Relaxed structures from a DFT study of interstitial Si at the Si core of the basal 30° Shockley partial in SiC (P63mc)

They can include metastable forms and reference structures, such as a clean host or a free molecule. Learned potentials proposed many of the starting structures, and made any amorphous part.

The defect in the dipole's cell (C448Si449, charge -1, net moment 1 μB), relaxed in r2SCAN:
897
Lattice="19.1785 -20.1684 -0.681 18.2296 20.1684 0.7312 0 0 12.3107" pbc="T T T"
Si 11.867 0.265 0.041
C 19.018 -2.834 0.141
C 24.156 -2.8 0.087
Si 20.777 -2.198 0.105
C 15.384 -0.331 0.075
C 17.284 -17.956 0.209
Si 20.843 -17.332 0.208
C 20.88 -5.351 0.226
Si 19.09 -4.729 0.214
Si 15.478 -2.22 0.182
C 15.56 -15.434 0.292
C 20.893 -15.442 0.257
Si 19.118 -14.809 0.267
C 19.143 -12.914 0.293
C 24.504 -12.927 0.318
Si 15.587 -12.291 0.325
Si 20.927 -12.289 0.294
C 15.592 -10.406 0.322
C 20.931 -10.399 0.301
Si 17.368 -9.774 0.298
Si 22.713 -9.76 0.323
C 17.357 -7.881 0.276
C 22.699 -7.861 0.311
Si 15.579 -7.264 0.291
Si 20.913 -7.243 0.274
C 15.554 -5.378 0.262
Si 13.776 -4.758 0.304
Si 24.443 -4.68 0.258
C 13.732 -2.865 0.269
Si 10.249 -2.321 0.335
C 13.809 -12.906 0.362
C 10.259 -10.398 0.422
C 26.288 -10.404 0.392
Si 12.037 -9.78 0.371
C 12.033 -7.897 0.351
Si 10.254 -7.291 0.413
Si 26.272 -7.194 0.413
C 10.25 -5.418 0.418
C 26.259 -5.277 0.414
Si 28.07 -9.76 0.463
C 28.063 -7.851 0.501
Si 8.482 -4.788 0.496
C 8.489 -2.91 0.537
Si 27.53 -2.582 0.504
C 31.716 -5.365 0.638
Si 29.937 -4.695 0.599
Si 8.671 0.247 0.594
C 3.234 -2.847 0.681
Si 5.008 -2.223 0.659
C 30.209 -2.821 0.816
Si 31.915 -2.195 0.805
C 5.084 -0.329 0.757
Si 3.337 0.312 0.79
C 31.946 -0.293 0.89
Si 35.446 0.321 0.865
C 3.434 2.202 0.884
Si 7.054 2.788 0.944
Si 30.201 0.355 0.951
C 8.851 2.114 0.992
C 30.226 2.248 1.042
Si 33.751 2.845 0.977
C 7.093 4.685 1.002
Si 5.306 5.34 0.971
Si 7.114 7.864 1.047
Si 28.485 2.942 1.127
Si 10.698 5.299 1.126
Si 32.022 5.372 1.071
C 10.692 7.212 1.131
C 28.493 4.808 1.152
Si 26.714 5.407 1.222
C 26.711 7.288 1.22
Si 12.475 7.853 1.211
Si 28.49 7.895 1.165
C 12.472 9.749 1.226
Si 24.931 10.393 1.223
C 24.934 12.275 1.221
C 24.99 2.261 1.289
Si 23.219 2.866 1.344
C 12.496 4.684 1.259
C 17.862 4.726 1.349
C 23.18 4.754 1.303
Si 16.075 5.35 1.324
Si 21.403 5.372 1.328
C 16.054 7.245 1.286
C 21.385 7.264 1.302
Si 17.829 7.875 1.304
Si 23.157 7.891 1.276
C 17.824 9.763 1.297
C 23.154 9.772 1.262
Si 14.257 10.387 1.273
Si 19.602 10.397 1.294
C 14.273 12.283 1.301
C 19.615 12.289 1.306
Si 12.492 12.918 1.274
Si 17.84 12.912 1.321
Si 23.166 12.904 1.271
C 23.184 14.788 1.306
Si 21.422 15.428 1.348
Si 25.06 0.363 1.38
C 14.336 2.189 1.414
C 19.697 2.218 1.406
Si 12.522 2.787 1.351
Si 17.912 2.837 1.412
C 17.875 14.801 1.359
Si 16.105 15.436 1.369
C 16.172 17.333 1.439
Si 17.952 17.962 1.443
C 23.323 -0.287 1.484
Si 19.792 0.322 1.509
C 18.027 19.859 1.517
C 18.044 -0.321 1.556
Si 14.444 0.298 1.59
C 19.943 -17.959 1.735
C 16.375 -2.848 1.721
C 21.678 -2.819 1.681
Si 18.129 -2.21 1.67
Si 23.443 -2.173 1.658
C 12.656 -0.353 1.688
Si 18.178 -17.329 1.755
C 18.222 -15.439 1.802
Si 16.452 -14.806 1.83
Si 21.797 -14.815 1.804
C 21.82 -12.917 1.831
Si 18.254 -12.291 1.836
C 18.259 -10.404 1.837
Si 20.037 -9.768 1.835
C 14.691 -7.885 1.84
C 20.024 -7.874 1.815
Si 18.243 -7.254 1.807
C 18.213 -5.366 1.767
C 23.561 -5.331 1.805
Si 16.431 -4.741 1.782
Si 21.764 -4.715 1.762
Si 12.821 -2.236 1.801
C 16.474 -12.914 1.855
Si 12.925 -12.282 1.91
Si 23.608 -12.293 1.854
C 12.928 -10.403 1.902
C 23.608 -10.399 1.869
Si 14.702 -9.776 1.863
Si 25.393 -9.76 1.921
C 25.38 -7.856 1.935
Si 12.912 -7.271 1.877
Si 23.592 -7.228 1.856
C 12.89 -5.383 1.86
Si 11.112 -4.762 1.94
C 11.063 -2.835 1.948
Si 9.367 -9.781 1.969
C 9.365 -7.904 1.958
Si 7.594 -7.281 2.02
C 7.603 -5.405 2.046
Si 27.28 -4.751 2.013
Si 28.999 -7.255 2.059
C 29.054 -5.386 2.098
Si 5.845 -4.753 2.11
Si 7.669 -2.261 2.12
Si 32.624 -4.727 2.207
C 5.884 -2.859 2.171
Si 2.366 -2.21 2.233
C 7.832 -0.369 2.198
C 27.586 -2.954 2.281
C 32.753 -2.833 2.337
Si 34.508 -2.204 2.33
C 2.436 -0.315 2.308
Si 0.685 0.319 2.337
Si 6.033 0.287 2.284
Si 27.651 0.484 2.311
Si 29.284 -2.197 2.36
C 34.565 -0.305 2.404
Si 32.806 0.333 2.446
Si 4.35 2.82 2.439
C 29.321 -0.304 2.496
C 6.131 2.174 2.452
C 32.866 2.223 2.518
C 4.399 4.713 2.494
Si 9.782 2.728 2.622
Si 31.108 2.862 2.579
C 9.792 4.646 2.63
C 31.134 4.751 2.618
Si 8.003 5.311 2.565
C 8.01 7.221 2.591
C 27.626 2.324 2.685
Si 29.373 5.405 2.684
C 29.379 7.286 2.695
Si 9.795 7.852 2.66
C 9.793 9.754 2.691
Si 25.861 2.902 2.795
C 25.834 4.78 2.779
Si 13.394 5.33 2.8
Si 24.059 5.388 2.826
C 13.377 7.229 2.766
C 18.722 7.254 2.848
C 24.047 7.276 2.811
Si 15.156 7.864 2.815
Si 20.496 7.881 2.841
Si 25.822 7.895 2.766
C 15.151 9.754 2.817
C 20.491 9.767 2.83
C 25.819 9.771 2.753
Si 11.583 10.382 2.761
Si 16.933 10.391 2.836
Si 22.267 10.398 2.807
C 11.599 12.275 2.797
C 22.276 12.286 2.813
Si 20.506 12.911 2.846
C 26.06 -0.294 2.921
C 11.605 2.135 2.893
C 22.348 2.231 2.901
Si 15.234 2.824 2.941
Si 20.57 2.847 2.93
C 15.188 4.713 2.863
C 20.525 4.736 2.878
Si 18.744 5.36 2.881
C 16.949 12.285 2.856
Si 15.171 12.909 2.851
C 15.215 14.798 2.895
C 20.532 14.798 2.882
Si 18.767 15.433 2.908
Si 22.434 0.336 3.008
C 17.029 2.207 2.96
C 18.82 17.328 2.972
C 15.391 -0.335 3.118
C 20.683 -0.308 3.064
Si 17.136 0.311 3.07
C 19.022 -2.834 3.224
C 24.478 -2.805 3.198
Si 15.476 -2.224 3.245
Si 20.785 -2.199 3.192
C 17.286 -17.955 3.289
Si 20.845 -17.333 3.284
C 20.894 -15.443 3.334
Si 19.119 -14.81 3.345
C 15.553 -5.379 3.335
C 20.879 -5.357 3.305
Si 19.091 -4.73 3.294
Si 24.489 -4.707 3.334
C 13.731 -2.87 3.325
Si 26.303 -2.155 3.305
Si 11.787 0.254 3.289
C 15.561 -15.433 3.371
C 13.81 -12.906 3.439
C 19.143 -12.915 3.37
C 24.501 -12.926 3.395
Si 15.587 -12.291 3.401
Si 20.927 -12.291 3.371
C 15.592 -10.406 3.396
C 20.93 -10.401 3.378
Si 12.037 -9.78 3.447
Si 17.368 -9.775 3.375
Si 22.713 -9.764 3.4
C 12.033 -7.897 3.428
C 17.356 -7.883 3.351
C 22.698 -7.865 3.39
Si 15.578 -7.265 3.368
Si 20.911 -7.246 3.353
Si 13.776 -4.761 3.376
C 10.259 -10.396 3.499
C 26.289 -10.409 3.47
Si 28.076 -9.773 3.544
Si 10.254 -7.292 3.481
Si 26.282 -7.239 3.495
C 10.248 -5.421 3.488
C 26.282 -5.355 3.482
C 28.075 -7.87 3.577
Si 8.479 -4.794 3.584
C 8.475 -2.921 3.648
Si 10.227 -2.319 3.595
C 31.716 -5.364 3.721
Si 29.943 -4.717 3.687
Si 5.01 -2.223 3.729
C 3.236 -2.847 3.754
C 5.094 -0.328 3.8
Si 3.342 0.312 3.847
Si 8.595 0.262 3.844
C 30.096 -2.826 3.877
Si 31.853 -2.192 3.879
Si 35.451 0.323 3.949
C 31.902 -0.291 3.978
Si 30.133 0.35 4.042
C 3.437 2.201 3.959
Si 7.04 2.803 4.029
Si 5.303 5.343 4.049
C 8.815 2.138 4.089
C 30.221 2.239 4.121
Si 33.754 2.847 4.058
C 7.085 4.694 4.081
Si 32.024 5.373 4.149
Si 7.113 7.86 4.125
C 10.216 -0.509 4.157
Si 28.478 2.904 4.213
C 28.489 4.787 4.232
Si 10.7 5.299 4.201
C 10.692 7.211 4.208
Si 28.49 7.898 4.242
C 12.502 4.688 4.33
Si 26.717 5.405 4.3
C 26.713 7.287 4.298
Si 12.476 7.85 4.292
C 12.473 9.746 4.31
C 23.154 9.772 4.339
Si 24.931 10.394 4.299
C 24.935 12.277 4.298
Si 23.166 12.905 4.347
Si 25.12 0.346 4.442
C 25.001 2.246 4.353
Si 12.534 2.797 4.422
Si 23.225 2.858 4.415
C 17.86 4.725 4.427
C 23.184 4.749 4.379
Si 16.073 5.348 4.402
Si 21.406 5.369 4.405
C 16.053 7.244 4.365
C 21.386 7.262 4.38
Si 17.829 7.874 4.382
Si 23.157 7.891 4.352
C 17.824 9.762 4.376
Si 14.257 10.385 4.352
Si 19.603 10.396 4.372
C 14.273 12.283 4.38
C 19.616 12.288 4.385
Si 12.492 12.914 4.352
Si 17.841 12.911 4.4
C 17.877 14.799 4.44
C 23.184 14.788 4.379
Si 21.422 15.429 4.424
C 23.358 -0.297 4.537
C 14.351 2.191 4.485
C 19.691 2.217 4.482
Si 17.907 2.836 4.489
Si 16.11 15.435 4.452
C 16.19 17.33 4.538
Si 17.961 17.962 4.532
C 18.022 -0.319 4.632
Si 19.778 0.322 4.583
C 18.031 19.859 4.601
C 21.725 -2.823 4.731
Si 18.116 -2.21 4.742
Si 23.512 -2.187 4.707
C 12.841 -0.368 4.743
Si 14.528 0.297 4.65
C 19.947 -17.96 4.813
Si 18.18 -17.329 4.834
C 18.206 -5.368 4.842
Si 21.777 -4.721 4.829
C 16.36 -2.845 4.796
C 18.224 -15.439 4.88
Si 16.453 -14.805 4.909
Si 21.794 -14.812 4.883
C 16.473 -12.912 4.933
C 21.818 -12.916 4.909
Si 18.254 -12.291 4.913
Si 23.607 -12.296 4.932
C 18.257 -10.404 4.914
C 23.607 -10.403 4.948
Si 14.706 -9.781 4.94
Si 20.036 -9.771 4.912
C 14.702 -7.898 4.917
C 20.02 -7.877 4.892
Si 18.239 -7.256 4.884
Si 23.594 -7.236 4.932
C 12.923 -5.423 4.937
C 23.575 -5.341 4.874
Si 16.424 -4.74 4.859
Si 12.865 -2.263 4.873
Si 12.926 -12.279 4.987
C 12.928 -10.4 4.98
Si 9.369 -9.777 5.047
Si 25.392 -9.769 5.002
C 9.368 -7.896 5.036
C 25.38 -7.869 5.014
Si 12.928 -7.29 4.955
Si 11.152 -4.841 5.014
Si 27.194 -4.665 5.012
C 11.162 -3.012 5.016
C 27.213 -2.74 4.957
Si 7.593 -7.283 5.099
Si 28.97 -7.226 5.137
C 7.595 -5.41 5.126
C 28.987 -5.324 5.172
Si 5.836 -4.759 5.189
Si 7.607 -2.253 5.202
Si 32.613 -4.725 5.287
C 5.852 -2.872 5.251
Si 2.376 -2.21 5.314
Si 29.056 -2.162 5.317
C 7.62 -0.359 5.299
C 32.705 -2.832 5.4
Si 34.481 -2.202 5.403
C 2.457 -0.314 5.386
Si 0.695 0.318 5.415
Si 5.936 0.303 5.376
C 29.187 -0.267 5.55
C 34.556 -0.305 5.476
Si 32.798 0.332 5.513
C 6.107 2.188 5.532
Si 4.34 2.832 5.519
C 32.863 2.223 5.594
C 4.393 4.72 5.573
Si 8.005 5.311 5.642
Si 9.801 2.741 5.689
Si 31.105 2.86 5.652
C 9.798 4.652 5.707
C 31.134 4.75 5.693
C 8.011 7.219 5.669
Si 9.795 7.849 5.74
C 27.595 2.362 5.767
Si 29.375 5.409 5.754
C 13.375 7.227 5.847
C 29.38 7.289 5.769
Si 25.821 7.899 5.842
C 9.792 9.751 5.773
C 25.819 9.775 5.829
Si 11.574 10.392 5.839
C 10.245 -0.518 5.897
Si 25.837 2.919 5.866
C 15.186 4.713 5.944
C 25.824 4.792 5.855
Si 13.392 5.326 5.882
Si 24.053 5.396 5.903
C 18.722 7.254 5.925
C 24.045 7.281 5.888
Si 15.155 7.865 5.894
Si 20.496 7.882 5.918
C 15.15 9.756 5.896
C 20.491 9.768 5.908
Si 16.932 10.392 5.914
Si 22.268 10.399 5.884
C 11.579 12.298 5.874
C 16.945 12.287 5.934
C 22.278 12.288 5.89
Si 15.167 12.912 5.93
Si 20.506 12.912 5.924
C 25.943 -0.284 6.003
C 11.637 2.154 5.953
C 17.025 2.207 6.04
C 22.348 2.229 5.97
Si 15.229 2.823 6.021
Si 20.57 2.847 6.003
C 20.525 4.736 5.954
Si 18.744 5.36 5.957
C 15.206 14.803 5.974
C 20.535 14.799 5.961
Si 18.769 15.434 5.988
C 20.683 -0.311 6.124
Si 22.438 0.332 6.061
Si 27.593 0.54 6.137
C 18.829 17.329 6.057
Si 20.785 -2.202 6.241
C 15.38 -0.331 6.228
Si 11.866 0.264 6.197
Si 17.128 0.312 6.164
C 19.021 -2.836 6.282
C 24.411 -2.803 6.295
Si 15.473 -2.22 6.333
C 17.284 -17.955 6.365
Si 20.845 -17.332 6.364
C 15.56 -15.433 6.448
C 20.893 -15.442 6.413
Si 19.119 -14.809 6.423
C 19.143 -12.915 6.448
Si 20.927 -12.291 6.449
C 17.355 -7.883 6.43
Si 15.578 -7.265 6.446
Si 20.91 -7.248 6.426
C 15.552 -5.379 6.415
C 20.878 -5.359 6.372
Si 19.09 -4.732 6.363
Si 24.464 -4.702 6.417
C 13.728 -2.865 6.422
Si 26.201 -2.14 6.351
C 13.809 -12.903 6.516
C 24.503 -12.929 6.474
Si 15.587 -12.29 6.48
C 15.592 -10.406 6.477
C 20.929 -10.402 6.455
C 26.29 -10.411 6.548
Si 12.038 -9.779 6.526
Si 17.368 -9.775 6.453
Si 22.711 -9.766 6.477
C 12.033 -7.897 6.506
C 22.695 -7.869 6.464
C 26.271 -5.31 6.528
Si 13.774 -4.759 6.459
Si 10.249 -2.321 6.49
C 10.26 -10.396 6.577
Si 28.072 -9.765 6.621
Si 10.255 -7.29 6.569
Si 26.277 -7.216 6.561
C 10.25 -5.418 6.574
C 28.066 -7.854 6.656
Si 8.482 -4.788 6.651
C 8.489 -2.91 6.693
Si 8.671 0.247 6.75
C 31.685 -5.347 6.793
Si 29.9 -4.691 6.755
C 3.238 -2.847 6.839
Si 5.011 -2.223 6.816
C 29.951 -2.797 6.872
Si 31.771 -2.192 6.918
C 5.085 -0.329 6.913
Si 3.339 0.313 6.946
C 31.895 -0.294 7.034
Si 35.444 0.322 7.022
C 3.435 2.203 7.04
Si 30.147 0.338 7.102
C 8.851 2.114 7.148
Si 7.055 2.788 7.1
Si 33.752 2.847 7.133
Si 5.307 5.338 7.127
C 30.208 2.242 7.19
C 7.093 4.684 7.158
Si 32.023 5.376 7.225
Si 7.115 7.859 7.203
Si 28.479 2.962 7.29
C 28.493 4.821 7.308
Si 10.698 5.299 7.283
C 10.692 7.212 7.288
Si 28.491 7.899 7.319
C 24.982 2.263 7.428
C 12.496 4.684 7.415
Si 26.713 5.42 7.374
C 16.053 7.246 7.442
C 26.711 7.297 7.373
Si 12.474 7.856 7.37
Si 23.155 7.894 7.43
C 12.468 9.755 7.387
C 23.153 9.774 7.417
Si 14.252 10.392 7.43
Si 19.602 10.397 7.449
Si 24.931 10.394 7.378
C 24.935 12.276 7.377
Si 12.477 12.927 7.43
Si 23.166 12.905 7.427
Si 25.039 0.362 7.527
Si 12.522 2.786 7.506
Si 23.21 2.868 7.491
C 17.86 4.727 7.503
C 23.177 4.756 7.456
Si 16.074 5.35 7.479
Si 21.4 5.373 7.482
C 21.384 7.265 7.458
Si 17.829 7.876 7.459
C 17.823 9.764 7.454
C 14.261 12.292 7.457
C 19.614 12.29 7.462
Si 17.838 12.913 7.478
C 17.871 14.802 7.517
C 23.185 14.788 7.462
Si 16.101 15.437 7.529
Si 21.424 15.428 7.505
C 23.302 -0.291 7.62
C 14.335 2.189 7.569
C 19.692 2.218 7.555
Si 17.908 2.838 7.564
C 16.169 17.332 7.608
Si 17.95 17.963 7.606
C 18.035 -0.322 7.702
Si 14.444 0.298 7.745
Si 19.781 0.322 7.651
C 18.026 19.86 7.674
C 21.662 -2.826 7.794
Si 18.119 -2.212 7.81
Si 23.423 -2.184 7.764
C 12.656 -0.353 7.843
C 19.943 -17.958 7.89
Si 18.178 -17.328 7.91
C 18.21 -5.369 7.916
C 23.555 -5.345 7.947
Si 16.429 -4.742 7.934
Si 21.76 -4.722 7.901
C 16.368 -2.849 7.868
C 27.173 -2.715 7.942
C 18.222 -15.439 7.958
Si 16.452 -14.805 7.985
Si 21.797 -14.815 7.96
C 16.473 -12.913 8.011
C 21.82 -12.918 7.987
Si 18.253 -12.291 7.991
Si 23.607 -12.295 8.009
C 18.258 -10.404 7.992
C 23.606 -10.402 8.024
Si 14.702 -9.775 8.018
Si 20.037 -9.77 7.989
C 14.692 -7.884 7.995
C 20.022 -7.876 7.968
Si 12.912 -7.27 8.033
Si 18.241 -7.256 7.96
Si 23.588 -7.235 8.005
C 12.89 -5.383 8.016
Si 12.821 -2.236 7.956
Si 12.925 -12.28 8.065
C 12.928 -10.401 8.058
Si 9.367 -9.78 8.125
Si 25.39 -9.764 8.074
C 9.366 -7.904 8.113
C 25.375 -7.865 8.078
Si 11.112 -4.762 8.095
Si 27.17 -4.651 8.079
C 11.063 -2.835 8.104
Si 7.594 -7.281 8.176
Si 28.961 -7.21 8.22
C 7.603 -5.405 8.201
C 28.971 -5.304 8.251
Si 5.846 -4.753 8.266
C 5.886 -2.859 8.327
Si 7.671 -2.261 8.276
Si 32.589 -4.719 8.361
Si 2.367 -2.21 8.389
Si 29.019 -2.151 8.41
C 7.833 -0.369 8.354
Si 6.034 0.287 8.44
C 32.65 -2.823 8.451
Si 34.452 -2.2 8.467
C 2.436 -0.314 8.463
C 34.545 -0.304 8.549
Si 0.685 0.32 8.491
Si 27.61 0.54 8.497
Si 32.785 0.331 8.588
C 6.132 2.174 8.607
Si 4.351 2.821 8.595
C 29.265 -0.278 8.653
C 32.857 2.223 8.666
Si 31.101 2.87 8.724
C 4.399 4.713 8.65
Si 8.003 5.311 8.721
C 8.01 7.221 8.748
C 27.605 2.367 8.848
Si 9.782 2.728 8.778
C 9.792 4.646 8.786
C 31.133 4.757 8.766
Si 29.372 5.411 8.842
Si 9.794 7.854 8.818
C 9.789 9.758 8.849
Si 25.84 2.938 8.935
C 25.828 4.806 8.925
C 13.376 7.232 8.923
C 29.378 7.291 8.851
Si 25.82 7.899 8.921
C 25.819 9.773 8.908
Si 11.57 10.4 8.917
C 11.606 2.135 9.049
C 22.334 2.239 9.046
C 15.188 4.714 9.019
C 20.519 4.74 9.033
Si 13.394 5.331 8.956
Si 18.74 5.362 9.035
Si 24.052 5.401 8.979
C 18.72 7.256 9.003
C 24.043 7.284 8.965
Si 15.155 7.868 8.971
Si 20.494 7.885 8.995
C 15.148 9.76 8.973
C 20.49 9.77 8.985
Si 16.93 10.395 8.992
Si 22.267 10.399 8.962
C 11.571 12.307 8.953
C 16.94 12.291 9.011
C 22.276 12.287 8.968
Si 15.159 12.918 9.007
Si 20.505 12.912 9.001
C 15.191 14.81 9.049
C 20.532 14.798 9.038
C 25.981 -0.23 9.065
Si 22.398 0.342 9.14
C 17.03 2.206 9.115
Si 15.234 2.824 9.096
Si 20.561 2.851 9.08
Si 18.767 15.434 9.064
C 18.822 17.328 9.128
C 20.656 -0.31 9.203
Si 17.137 0.31 9.223
C 24.304 -2.787 9.307
Si 20.746 -2.201 9.31
Si 26.086 -2.125 9.309
C 15.392 -0.335 9.273
C 17.283 -17.955 9.44
Si 20.845 -17.332 9.44
Si 19.085 -4.732 9.442
C 18.997 -2.838 9.36
Si 15.478 -2.224 9.399
Si 11.788 0.254 9.445
C 15.56 -15.433 9.524
C 20.894 -15.442 9.49
Si 19.119 -14.809 9.5
C 19.143 -12.914 9.526
Si 20.927 -12.29 9.526
C 20.93 -10.4 9.533
Si 17.368 -9.774 9.531
C 17.357 -7.882 9.507
C 22.696 -7.866 9.543
Si 15.579 -7.264 9.524
Si 20.91 -7.247 9.504
C 15.555 -5.379 9.491
C 20.874 -5.359 9.451
Si 13.777 -4.761 9.532
Si 24.452 -4.688 9.479
C 13.732 -2.87 9.48
C 13.809 -12.905 9.594
C 24.501 -12.924 9.552
Si 15.587 -12.29 9.556
C 15.592 -10.406 9.552
C 26.288 -10.403 9.625
Si 12.038 -9.779 9.603
Si 22.712 -9.764 9.555
C 12.034 -7.897 9.584
Si 10.255 -7.292 9.637
Si 26.271 -7.213 9.624
C 10.248 -5.42 9.644
C 26.248 -5.332 9.578
C 10.259 -10.395 9.656
Si 28.071 -9.759 9.699
C 28.061 -7.851 9.732
Si 8.479 -4.794 9.74
Si 29.883 -4.683 9.848
C 8.476 -2.921 9.804
Si 10.228 -2.319 9.751
C 31.677 -5.34 9.874
C 3.237 -2.846 9.908
Si 5.011 -2.223 9.884
C 29.927 -2.786 9.981
Si 31.768 -2.182 10.002
C 5.094 -0.328 9.956
Si 3.341 0.312 10.002
Si 8.596 0.262 9.999
C 31.893 -0.286 10.12
Si 35.444 0.322 10.096
C 3.437 2.202 10.114
Si 30.142 0.381 10.176
C 8.815 2.138 10.244
Si 7.04 2.804 10.185
Si 33.75 2.847 10.207
C 7.085 4.695 10.237
Si 5.303 5.345 10.205
C 10.217 -0.509 10.314
C 30.218 2.263 10.259
Si 32.023 5.374 10.302
Si 7.113 7.864 10.281
Si 28.471 2.913 10.377
C 28.486 4.795 10.39
Si 10.7 5.3 10.357
C 10.692 7.213 10.364
Si 12.474 7.857 10.447
Si 28.489 7.9 10.398
Si 25.024 0.46 10.527
C 24.965 2.325 10.479
C 12.502 4.688 10.486
C 23.169 4.771 10.533
Si 26.713 5.41 10.456
C 16.053 7.245 10.519
C 21.381 7.27 10.535
C 26.711 7.291 10.454
Si 17.828 7.876 10.537
Si 23.155 7.894 10.508
C 12.467 9.757 10.463
C 17.823 9.764 10.53
C 23.154 9.774 10.495
Si 14.251 10.394 10.507
Si 19.602 10.398 10.527
Si 24.931 10.395 10.455
C 14.258 12.294 10.536
C 19.613 12.29 10.539
C 24.935 12.277 10.453
Si 12.472 12.934 10.511
Si 23.166 12.905 10.502
C 23.184 14.789 10.534
C 14.353 2.191 10.641
C 19.693 2.217 10.639
Si 12.535 2.797 10.577
Si 17.907 2.836 10.645
Si 23.199 2.89 10.562
C 17.86 4.725 10.582
Si 16.073 5.349 10.557
Si 21.396 5.38 10.56
Si 17.838 12.914 10.554
C 17.871 14.803 10.592
Si 16.1 15.437 10.601
Si 21.423 15.429 10.579
C 23.294 -0.275 10.669
Si 19.776 0.32 10.739
C 16.166 17.333 10.667
Si 17.948 17.963 10.675
C 26.755 -2.82 10.817
Si 23.347 -2.177 10.798
C 18.022 -0.32 10.789
Si 14.53 0.297 10.807
C 18.025 19.859 10.75
C 21.616 -2.825 10.861
Si 18.118 -2.21 10.898
C 12.843 -0.368 10.899
C 19.945 -17.96 10.967
Si 18.178 -17.33 10.987
C 18.222 -15.44 11.035
Si 21.794 -14.81 11.038
C 20.023 -7.873 11.049
Si 18.241 -7.254 11.04
C 18.209 -5.365 10.999
C 23.56 -5.334 11.026
Si 16.426 -4.739 11.015
Si 21.756 -4.718 10.98
C 16.362 -2.844 10.953
Si 12.867 -2.263 11.03
Si 16.451 -14.806 11.063
C 16.473 -12.913 11.088
C 21.819 -12.914 11.065
Si 12.925 -12.28 11.143
Si 18.254 -12.291 11.069
Si 23.608 -12.291 11.088
C 12.929 -10.401 11.135
C 18.258 -10.403 11.07
C 23.609 -10.396 11.104
Si 14.707 -9.781 11.096
Si 20.037 -9.768 11.068
C 14.703 -7.897 11.073
Si 12.929 -7.29 11.111
Si 23.591 -7.226 11.083
C 12.924 -5.422 11.093
Si 27.109 -4.612 11.147
Si 9.368 -9.777 11.203
Si 25.393 -9.753 11.155
C 9.368 -7.896 11.192
C 25.382 -7.844 11.163
Si 11.153 -4.841 11.17
C 11.164 -3.012 11.173
Si 7.593 -7.283 11.255
Si 28.956 -7.197 11.294
C 7.595 -5.41 11.281
C 28.956 -5.291 11.329
Si 5.836 -4.759 11.344
Si 32.607 -4.723 11.435
C 5.852 -2.873 11.406
Si 7.607 -2.253 11.358
C 32.696 -2.825 11.515
Si 2.372 -2.21 11.464
Si 34.476 -2.201 11.534
C 7.62 -0.359 11.455
C 2.454 -0.314 11.539
Si 5.936 0.303 11.532
Si 29.288 -2.069 11.65
C 34.559 -0.305 11.624
Si 0.692 0.318 11.567
C 29.281 -0.194 11.705
Si 32.804 0.333 11.66
C 6.107 2.188 11.688
C 32.863 2.224 11.743
Si 4.34 2.833 11.675
C 4.393 4.721 11.728
Si 9.801 2.742 11.844
Si 31.106 2.864 11.801
C 31.133 4.752 11.847
Si 8.005 5.313 11.798
C 8.01 7.223 11.825
C 27.595 2.331 11.921
C 9.798 4.653 11.862
Si 29.373 5.409 11.911
C 29.379 7.289 11.926
Si 9.794 7.854 11.894
C 9.789 9.758 11.926
Si 25.709 -1.935 12.049
C 25.83 -0.113 12.043
Si 25.839 2.909 12.019
C 25.824 4.788 12.011
Si 13.392 5.327 12.036
C 13.376 7.228 11.999
C 24.044 7.281 12.043
Si 15.155 7.865 12.047
Si 25.821 7.898 11.999
C 15.15 9.757 12.048
C 25.819 9.774 11.986
Si 11.569 10.401 11.995
Si 22.267 10.399 12.04
C 11.569 12.309 12.033
C 22.277 12.288 12.046
C 10.245 -0.518 12.053
C 11.637 2.154 12.108
C 22.351 2.239 12.13
C 15.187 4.712 12.1
C 20.523 4.738 12.111
Si 18.743 5.361 12.113
Si 24.053 5.395 12.059
C 18.722 7.255 12.08
Si 20.494 7.884 12.074
C 20.491 9.77 12.063
Si 16.931 10.393 12.068
C 16.945 12.288 12.087
Si 15.166 12.914 12.084
Si 20.506 12.912 12.078
C 15.204 14.805 12.124
C 20.533 14.799 12.114
Si 18.767 15.434 12.139
Si 22.433 0.342 12.224
C 17.028 2.206 12.198
Si 15.231 2.823 12.177
Si 20.571 2.849 12.162
C 18.822 17.329 12.202
C 20.682 -0.308 12.291
Si 17.134 0.311 12.324
Si 27.591 0.469 12.269
